Relaxed crystal structures

LiScAl2 (Fm-3m), relaxed in r2SCAN+rVV10:
{"group": "Fm-3m", "cell": {"a": 6.56}, "sites": [["Sc", "4a", 0, 0, 0], ["Li", "4b", 0.5, 0.5, 0.5], ["Al", "8c", 0.25, 0.25, 0.25]]}

LiScAl2 (F-43m), relaxed in r2SCAN+rVV10:
{"group": "F-43m", "cell": {"a": 6.456}, "sites": [["Sc", "4a", 0, 0, 0], ["Al", "4b", 0.5, 0.5, 0.5], ["Al", "4c", 0.25, 0.25, 0.25], ["Li", "4d", 0.75, 0.75, 0.75]]}

Sc2GaAl5 (P4/mmm), relaxed in r2SCAN+rVV10:
{"group": "P4/mmm", "cell": {"a": 4.071, "c": 8.139}, "sites": [["Sc", "1a", 0, 0, 0], ["Sc", "1b", 0, 0, 0.5], ["Ga", "1c", 0.5, 0.5, 0], ["Al", "1d", 0.5, 0.5, 0.5], ["Al", "4i", 0, 0.5, 0.251]]}

Sc2Al5Si (P4/mmm), relaxed in r2SCAN+rVV10:
{"group": "P4/mmm", "cell": {"a": 4.04, "c": 8.117}, "sites": [["Sc", "1a", 0, 0, 0], ["Sc", "1b", 0, 0, 0.5], ["Si", "1c", 0.5, 0.5, 0], ["Al", "1d", 0.5, 0.5, 0.5], ["Al", "4i", 0, 0.5, 0.2514]]}

Sc2MgAl5 (P4/mmm), relaxed in r2SCAN+rVV10:
{"group": "P4/mmm", "cell": {"a": 4.137, "c": 8.282}, "sites": [["Sc", "1a", 0, 0, 0], ["Sc", "1b", 0, 0, 0.5], ["Mg", "1c", 0.5, 0.5, 0], ["Al", "1d", 0.5, 0.5, 0.5], ["Al", "4i", 0, 0.5, 0.2533]]}

ScMgAl2 (P4/mmm), relaxed in r2SCAN+rVV10:
{"group": "P4/mmm", "cell": {"a": 4.217, "c": 4.166}, "sites": [["Sc", "1a", 0, 0, 0], ["Mg", "1c", 0.5, 0.5, 0], ["Al", "2e", 0, 0.5, 0.5]]}

LiScAl2 (P4/mmm), relaxed in r2SCAN+rVV10:
{"group": "P4/mmm", "cell": {"a": 4.1, "c": 4.198}, "sites": [["Sc", "1a", 0, 0, 0], ["Li", "1c", 0.5, 0.5, 0], ["Al", "2e", 0, 0.5, 0.5]]}

Sc2BeSi3 (P6/mmm), relaxed in r2SCAN+rVV10:
{"group": "P6/mmm", "cell": {"a": 7.655, "c": 3.686}, "sites": [["Sc", "1a", 0, 0, 0], ["Sc", "3f", 0.5, 0, 0], ["Be", "2d", "1/3", "2/3", 0.5], ["Si", "6m", 0.1725, 0.345, 0.5]]}

LiSc2Al5 (I4/mmm), relaxed in r2SCAN+rVV10:
{"group": "I4/mmm", "cell": {"a": 5.784, "c": 8.248}, "sites": [["Li", "2a", 0, 0, 0], ["Al", "2b", 0, 0, 0.5], ["Sc", "4c", 0, 0.5, 0], ["Al", "8f", 0.25, 0.25, 0.25]]}

ScMgAl2 (P42/mmc), relaxed in r2SCAN+rVV10:
{"group": "P4_2/mmc", "cell": {"a": 4.192, "c": 8.441}, "sites": [["Sc", "2f", 0.5, 0.5, 0.25], ["Mg", "2c", 0, 0.5, 0], ["Al", "2d", 0, 0.5, 0.5], ["Al", "2e", 0, 0, 0.25]]}

ScMgAl2 (P3m1), relaxed in r2SCAN+rVV10:
{"group": "P3m1", "cell": {"a": 5.47, "c": 8.788}, "sites": [["Mg", "1b", "1/3", "2/3", 0.0625], ["Sc", "1b", "1/3", "2/3", 0.4387], ["Sc", "1c", "2/3", "1/3", 0.5735], ["Sc", "1c", "2/3", "1/3", 0.9392], ["Mg", "1a", 0, 0, 0.0054], ["Mg", "1a", 0, 0, 0.5023], ["Al", "3d", 0.8263, 0.1737, 0.2584], ["Al", "3d", 0.1719, 0.8281, 0.7516]]}

ScMgAl2 (I4/mmm), relaxed in r2SCAN+rVV10:
{"group": "I4/mmm", "cell": {"a": 4.203, "c": 8.555}, "sites": [["Sc", "2a", 0, 0, 0], ["Mg", "2b", 0, 0, 0.5], ["Al", "4d", 0, 0.5, 0.25]]}
